Relaxed point defects in Sc2AuGa (Fm-3m)

Each is one defect in a periodic cell, named by the atoms that it adds and removes. Nearby atoms may have rearranged, and its site needn't be the most stable one. Unless it was free, the lattice is the bulk crystal's, which may come from another functional.

One Ga vacancy (Au12Ga11Sc24), relaxed in r2SCAN:
47
Lattice="0 6.7521 -6.7521 0 -6.7521 -6.7521 -10.1281 0 10.1281" pbc="T T T"
Au -0.175 -3.376 -9.944
Sc -1.652 1.597 -8.455
Sc -1.724 -1.597 -8.425
Ga -0.028 -3.376 -6.819
Ga -0.027 3.376 -6.808
Ga -3.398 0.012 -6.686
Sc -1.688 -5.018 -5.064
Sc -5.105 -1.753 -5.114
Sc -1.688 -1.734 -5.064
Sc -5.067 1.742 -5.071
Sc -1.688 1.723 -5.064
Sc -1.688 5.029 -5.064
Au -3.433 -0.045 -3.566
Au -6.71 -3.376 -3.391
Ga -6.752 0 -3.376
Ga -3.348 -3.376 -3.309
Ga -3.349 3.376 -3.32
Au -10.072 0.045 -3.186
Sc -5.049 -5.079 -1.673
Sc -8.437 -1.742 -1.681
Sc -5.049 -1.673 -1.673
Sc -1.652 -1.597 -1.703
Sc -1.724 1.597 -1.673
Sc -5.096 1.698 -1.679
Sc -5.096 5.055 -1.679
Sc -8.4 1.753 -1.638
Au -3.201 -3.376 -0.184
Ga -10.106 -0.012 -0.066
Au -3.392 3.376 -0.109
Ga -6.752 -3.376 0
Au -6.752 0.034 0
Au -6.752 6.718 0
Ga -3.398 -0.012 0.066
Au -10.113 3.376 0.109
Sc -5.105 1.753 1.638
Sc -8.455 -5.079 1.673
Sc -8.455 -1.673 1.673
Sc -5.067 -1.742 1.681
Sc -8.408 1.698 1.679
Sc -8.408 5.055 1.679
Au -3.433 0.045 3.186
Au -6.794 -3.376 3.391
Ga -6.752 0 3.376
Au -10.072 -0.045 3.566
Sc -8.4 -1.753 5.114
Sc -8.437 1.742 5.071
Ga -10.106 0.012 6.686
